Relaxed structures from a DFT study of O on N's site at the I2 stacking fault on (0001) in AlN (P63mc)

They can include metastable forms and reference structures, such as a clean host or a free molecule. Learned potentials proposed many of the starting structures, and made any amorphous part.

A guest at one site (Al120N119O, charge +1), relaxed in r2SCAN:
240
Lattice="9.3213 -5.3817 0 0 10.7633 0 -1.5536 -0.8969 24.9637" pbc="T T T"
O 0 0.001 1.844
N 4.658 -2.688 1.857
N 7.771 -2.705 1.854
N 3.093 0.006 1.854
N 6.215 0.001 1.855
N 1.552 2.677 1.854
N 4.665 2.694 1.857
N 7.78 2.701 1.854
N 0.001 5.378 1.857
N 3.108 5.382 1.855
N 6.229 5.388 1.854
N 1.542 8.083 1.854
Al 6.206 -3.582 2.46
Al 1.606 -0.926 2.47
Al 4.664 -0.896 2.455
Al 7.766 -0.894 2.455
Al 3.117 1.8 2.461
Al 6.214 1.792 2.455
Al 0.001 1.855 2.47
Al 1.556 4.487 2.455
Al 4.658 4.486 2.455
Al 7.716 4.455 2.47
Al 0.001 7.166 2.46
Al 3.108 7.173 2.455
N 6.213 -3.587 4.348
N 1.541 -0.889 4.333
N 4.657 -0.894 4.346
N 7.769 -0.902 4.346
N 0.001 1.779 4.333
N 3.109 1.795 4.348
N 6.219 1.797 4.346
N 1.554 4.48 4.346
N 4.666 4.487 4.346
N 7.781 4.493 4.333
N 0.001 7.174 4.348
N 3.104 7.178 4.346
Al 4.658 -2.689 4.954
Al 7.763 -2.691 4.956
Al 0.001 0 4.974
Al 3.11 0.005 4.956
Al 6.215 0 4.952
Al 1.56 2.691 4.956
Al 4.664 2.693 4.954
Al 7.771 2.686 4.956
Al 0.001 5.378 4.954
Al 3.108 5.382 4.952
Al 6.212 5.387 4.956
Al 1.551 8.068 4.956
N 4.662 -2.691 6.843
N 7.771 -2.693 6.842
N 0.001 0 6.849
N 3.104 -0.001 6.842
N 6.215 0 6.842
N 1.551 2.689 6.842
N 4.661 2.691 6.843
N 7.769 2.695 6.842
N 0.001 5.382 6.843
N 3.108 5.382 6.842
N 6.218 5.381 6.842
N 1.554 8.076 6.842
Al 6.215 -3.587 7.45
Al 4.661 -0.897 7.449
Al 7.768 -0.896 7.449
Al 3.108 1.794 7.45
Al 6.214 1.794 7.449
Al 1.554 4.485 7.449
Al 4.661 4.485 7.449
Al 0.001 7.176 7.45
Al 3.108 7.176 7.449
Al 1.555 -0.897 7.457
Al 0.001 1.796 7.457
Al 7.767 4.484 7.457
N 6.215 -3.587 9.34
N 1.554 -0.896 9.344
N 4.661 -0.896 9.34
N 7.768 -0.897 9.34
N 0 1.794 9.344
N 3.107 1.794 9.34
N 6.215 1.795 9.34
N 1.554 4.484 9.34
N 4.662 4.486 9.34
N 7.768 4.485 9.344
N 0 7.176 9.34
N 3.107 7.176 9.34
Al 4.661 -2.69 9.943
Al 7.767 -2.69 9.945
Al 0 0 9.948
Al 3.108 0.001 9.945
Al 6.215 0 9.943
Al 1.555 2.692 9.945
Al 4.662 2.692 9.943
Al 7.768 2.69 9.945
Al 0 5.382 9.943
Al 3.108 5.382 9.943
Al 6.214 5.383 9.945
Al 1.554 8.072 9.945
N 4.661 -2.69 11.848
N 7.768 -2.69 11.85
N 3.108 0.001 11.85
N 6.215 0 11.848
N 1.554 2.691 11.85
N 4.661 2.691 11.848
N 7.768 2.691 11.85
N 0 5.382 11.848
N 3.108 5.382 11.848
N 6.214 5.382 11.85
N 1.554 8.073 11.85
N 0 0 11.851
Al 7.768 -4.484 12.461
Al 3.107 -1.793 12.46
Al 6.214 -1.793 12.459
Al 1.554 0.898 12.461
Al 4.662 0.898 12.459
Al 7.768 0.897 12.459
Al 0 3.588 12.46
Al 3.108 3.588 12.459
Al 6.215 3.588 12.46
Al 1.554 6.279 12.459
Al 4.661 6.279 12.459
Al 0 8.97 12.461
N 7.768 -4.484 14.368
N 3.107 -1.793 14.367
N 6.214 -1.794 14.367
N 1.554 0.897 14.368
N 4.661 0.898 14.367
N 7.768 0.897 14.367
N 0 3.588 14.367
N 3.108 3.588 14.367
N 6.215 3.588 14.367
N 1.554 6.279 14.367
N 4.661 6.279 14.367
N 0 8.97 14.368
Al 6.215 -3.587 14.973
Al 1.554 -0.897 14.973
Al 4.661 -0.896 14.972
Al 7.768 -0.897 14.972
Al 0 1.794 14.973
Al 3.108 1.794 14.972
Al 6.215 1.795 14.972
Al 1.554 4.485 14.972
Al 4.661 4.485 14.972
Al 7.768 4.485 14.973
Al 0 7.176 14.972
Al 3.107 7.176 14.972
N 6.215 -3.588 16.871
N 1.553 -0.897 16.871
N 4.661 -0.896 16.87
N 7.768 -0.896 16.87
N 0 1.794 16.871
N 3.107 1.794 16.87
N 6.215 1.795 16.871
N 1.554 4.485 16.87
N 4.662 4.485 16.871
N 7.768 4.485 16.872
N 0 7.176 16.871
N 3.108 7.176 16.87
Al 7.768 -4.485 17.461
Al 3.107 -1.793 17.459
Al 6.215 -1.793 17.459
Al 1.554 0.897 17.459
Al 4.661 0.897 17.459
Al 7.768 0.897 17.459
Al 0 3.588 17.459
Al 3.108 3.588 17.459
Al 6.215 3.588 17.461
Al 1.554 6.279 17.459
Al 4.661 6.279 17.459
Al 0 8.97 17.461
N 7.768 -4.485 19.364
N 3.107 -1.793 19.36
N 6.215 -1.794 19.36
N 1.554 0.897 19.361
N 4.662 0.897 19.36
N 7.768 0.897 19.361
N 0 3.588 19.36
N 3.108 3.588 19.36
N 6.215 3.589 19.364
N 1.553 6.279 19.36
N 4.661 6.279 19.361
N -0.001 8.97 19.364
Al 6.214 -3.587 19.946
Al 1.555 -0.896 19.946
Al 4.661 -0.897 19.944
Al 7.768 -0.897 19.944
Al 0.001 1.795 19.946
Al 3.108 1.795 19.944
Al 6.214 1.794 19.946
Al 1.554 4.485 19.944
Al 4.66 4.485 19.946
Al 7.768 4.485 19.949
Al 0.001 7.175 19.946
Al 3.107 7.176 19.944
N 4.661 -0.896 21.847
N 7.768 -0.897 21.847
N 3.108 1.795 21.847
N 1.554 4.485 21.847
N 3.107 7.176 21.847
N 6.215 -3.587 21.851
N 1.554 -0.897 21.851
N 0 1.794 21.851
N 6.214 1.795 21.851
N 4.661 4.485 21.851
N 7.768 4.485 21.862
N 0.001 7.177 21.851
Al 7.768 -4.478 22.427
Al 3.109 -1.794 22.431
Al 6.214 -1.791 22.431
Al 1.556 0.899 22.43
Al 4.66 0.896 22.431
Al 7.768 0.895 22.43
Al 0.001 3.59 22.431
Al 3.106 3.588 22.431
Al 6.21 3.585 22.427
Al 1.555 6.278 22.431
Al 4.659 6.28 22.43
Al 0.005 8.967 22.427
N 3.106 -1.793 24.334
N 6.215 -1.795 24.334
N 1.556 0.898 24.333
N 4.662 0.898 24.334
N 7.768 0.896 24.333
N 0 3.587 24.334
N 3.109 3.589 24.334
N 1.553 6.28 24.334
N 4.66 6.28 24.333
N 7.768 -4.488 24.35
N 6.218 3.591 24.35
N -0.003 8.972 24.35
Al 7.768 4.485 24.839
Al 6.206 -3.583 24.916
Al 1.562 -0.891 24.916
Al 4.661 -0.896 24.919
Al 7.768 -0.899 24.921
Al 0.009 1.798 24.916
Al 3.11 1.796 24.921
Al 6.216 1.785 24.916
Al 1.554 4.485 24.919
Al 4.653 4.491 24.916
Al 0 7.167 24.916
Al 3.105 7.178 24.921

A guest at one site (Al120N119O, charge +1), relaxed in r2SCAN:
240
Lattice="9.3213 -5.3817 0 0 10.7633 0 -1.5536 -0.8969 24.9637" pbc="T T T"
N 3.107 0.015 1.841
N 1.567 2.683 1.841
N 4.647 2.683 1.841
N 4.66 -2.686 1.854
N 7.772 -2.693 1.854
N -0.002 -0.001 1.857
N 6.216 -0.001 1.857
N 7.763 2.689 1.854
N 0.004 5.379 1.854
N 3.107 5.383 1.857
N 6.21 5.379 1.854
N 1.554 8.077 1.854
Al 6.214 -3.588 2.461
Al 1.548 -0.897 2.464
Al 4.666 -0.897 2.464
Al 7.771 -0.899 2.462
Al -0.003 1.789 2.464
Al 3.107 1.794 2.482
Al 6.217 1.789 2.464
Al 1.556 4.489 2.464
Al 4.658 4.489 2.464
Al 7.765 4.483 2.462
Al 0 7.176 2.461
Al 3.107 7.179 2.462
N 1.556 -0.895 4.35
N 4.658 -0.895 4.35
N 0.003 1.795 4.35
N 6.211 1.795 4.35
N 1.554 4.481 4.35
N 4.66 4.481 4.35
N 6.214 -3.588 4.35
N 7.767 -0.897 4.351
N 3.107 1.794 4.358
N 7.768 4.485 4.351
N 0 7.176 4.35
N 3.107 7.175 4.351
Al 4.66 -2.691 4.957
Al 7.767 -2.691 4.957
Al 0 0 4.958
Al 3.107 -0.002 4.965
Al 6.214 0 4.958
Al 1.552 2.692 4.965
Al 4.662 2.692 4.965
Al 7.768 2.691 4.957
Al 0 5.382 4.957
Al 3.107 5.382 4.958
Al 6.214 5.382 4.957
Al 1.554 8.072 4.957
N 4.661 -2.69 6.847
N 7.768 -2.691 6.847
N 0 0 6.848
N 6.214 0 6.848
N 7.767 2.691 6.847
N 0 5.382 6.847
N 3.107 5.381 6.848
N 6.213 5.382 6.847
N 1.553 8.073 6.847
N 3.107 0 6.852
N 1.554 2.691 6.852
N 4.66 2.691 6.852
Al 6.214 -3.588 7.45
Al 1.553 -0.897 7.453
Al 4.661 -0.897 7.453
Al 7.768 -0.897 7.45
Al -0.001 1.794 7.453
Al 3.107 1.794 7.455
Al 6.215 1.794 7.453
Al 1.553 4.486 7.453
Al 4.66 4.486 7.453
Al 7.767 4.485 7.45
Al 0 7.176 7.45
Al 3.107 7.176 7.45
N 6.214 -3.588 9.344
N 1.553 -0.897 9.345
N 4.661 -0.897 9.345
N 7.767 -0.897 9.344
N 0 1.794 9.345
N 3.107 1.794 9.347
N 6.214 1.794 9.345
N 1.553 4.485 9.345
N 4.66 4.485 9.345
N 7.768 4.485 9.344
N 0 7.176 9.344
N 3.107 7.176 9.344
Al 4.66 -2.691 9.943
Al 7.767 -2.691 9.943
Al 0 0 9.944
Al 3.107 0 9.944
Al 6.214 0 9.944
Al 1.553 2.691 9.944
Al 4.661 2.691 9.944
Al 7.768 2.691 9.943
Al -0.001 5.382 9.943
Al 3.107 5.382 9.944
Al 6.214 5.382 9.943
Al 1.553 8.072 9.943
N 4.66 -2.691 11.851
N 7.767 -2.691 11.851
N 0 0 11.852
N 3.107 0 11.852
N 6.214 0 11.851
N 1.553 2.691 11.852
N 4.661 2.691 11.852
N 7.768 2.691 11.851
N -0.001 5.382 11.851
N 3.107 5.382 11.851
N 6.214 5.382 11.851
N 1.553 8.072 11.851
Al 7.768 -4.484 12.458
Al 3.107 -1.794 12.458
Al 6.214 -1.794 12.457
Al 1.553 0.897 12.458
Al 4.66 0.897 12.458
Al 7.767 0.897 12.457
Al -0.001 3.588 12.458
Al 3.107 3.588 12.458
Al 6.214 3.588 12.457
Al 1.553 6.278 12.457
Al 4.66 6.279 12.457
Al 0 8.97 12.458
N 7.768 -4.484 14.369
N 3.106 -1.794 14.369
N 6.214 -1.794 14.368
N 1.553 0.897 14.37
N 4.66 0.897 14.369
N 7.767 0.897 14.368
N 0 3.587 14.369
N 3.107 3.587 14.369
N 6.214 3.588 14.368
N 1.553 6.278 14.368
N 4.66 6.279 14.368
N 0 8.97 14.369
Al 6.214 -3.588 14.969
Al 1.553 -0.896 14.971
Al 4.66 -0.897 14.969
Al 7.767 -0.897 14.969
Al 0 1.794 14.971
Al 3.106 1.794 14.971
Al 6.214 1.794 14.969
Al 1.553 4.485 14.969
Al 4.66 4.485 14.969
Al 7.768 4.485 14.969
Al 0 7.176 14.969
Al 3.107 7.176 14.969
N 6.214 -3.588 16.869
N 1.553 -0.896 16.873
N 4.66 -0.897 16.871
N 7.768 -0.897 16.869
N 0.001 1.793 16.873
N 3.106 1.793 16.873
N 6.214 1.794 16.869
N 1.553 4.485 16.87
N 4.66 4.485 16.869
N 7.768 4.485 16.87
N 0 7.176 16.869
N 3.107 7.176 16.869
Al 7.767 -4.485 17.455
Al 3.107 -1.794 17.455
Al 6.214 -1.794 17.454
Al 1.553 0.897 17.458
Al 4.661 0.897 17.455
Al 7.767 0.897 17.454
Al -0.001 3.589 17.455
Al 3.107 3.589 17.455
Al 6.213 3.588 17.454
Al 1.553 6.279 17.454
Al 4.66 6.279 17.454
Al -0.001 8.969 17.455
N 7.768 -4.484 19.36
N 3.106 -1.794 19.36
N 6.214 -1.794 19.356
N 1.553 0.897 19.371
N 4.66 0.898 19.36
N 7.768 0.897 19.356
N -0.001 3.587 19.36
N 3.107 3.587 19.36
N 6.214 3.588 19.356
N 1.553 6.279 19.356
N 4.66 6.279 19.356
N 0 8.97 19.36
Al 6.212 -3.587 19.94
Al 1.553 -0.903 19.936
Al 4.663 -0.898 19.939
Al 7.766 -0.896 19.94
Al -0.005 1.797 19.936
Al 3.112 1.797 19.936
Al 6.216 1.795 19.94
Al 1.553 4.487 19.939
Al 4.662 4.486 19.94
Al 7.765 4.484 19.939
Al -0.001 7.174 19.94
Al 3.107 7.174 19.94
N 6.215 -3.589 21.843
N 4.662 -0.898 21.842
N 7.769 -0.898 21.843
N 6.213 1.793 21.843
N 1.553 4.486 21.842
N 4.659 4.484 21.843
N 7.766 4.484 21.842
N 0 7.177 21.843
N 3.107 7.177 21.843
N 1.553 -0.893 21.859
N 0.004 1.792 21.859
N 3.103 1.792 21.859
Al 1.553 0.897 22.348
Al 7.76 -4.49 22.425
Al 3.116 -1.798 22.425
Al 6.216 -1.795 22.43
Al 4.668 0.891 22.425
Al 7.768 0.897 22.428
Al 0.001 3.597 22.425
Al 3.106 3.597 22.425
Al 6.212 3.586 22.43
Al 1.553 6.281 22.43
Al 4.661 6.279 22.428
Al -0.009 8.965 22.425
N 7.782 -4.49 24.326
N 3.105 -1.779 24.326
N 6.218 -1.796 24.329
O 1.553 0.897 24.316
N 4.646 0.892 24.327
N 7.768 0.897 24.328
N 0.012 3.578 24.327
N 3.095 3.578 24.327
N 6.211 3.586 24.329
N 1.554 6.283 24.329
N 4.661 6.279 24.328
N 0.003 8.984 24.326
Al 6.211 -3.589 24.928
Al 1.553 -0.957 24.942
Al 4.67 -0.902 24.933
Al 7.767 -0.894 24.928
Al -0.052 1.824 24.942
Al 3.159 1.824 24.942
Al 6.217 1.793 24.928
Al 1.554 4.495 24.933
Al 4.661 4.487 24.928
Al 7.759 4.479 24.933
Al -0.002 7.173 24.928
Al 3.109 7.173 24.928
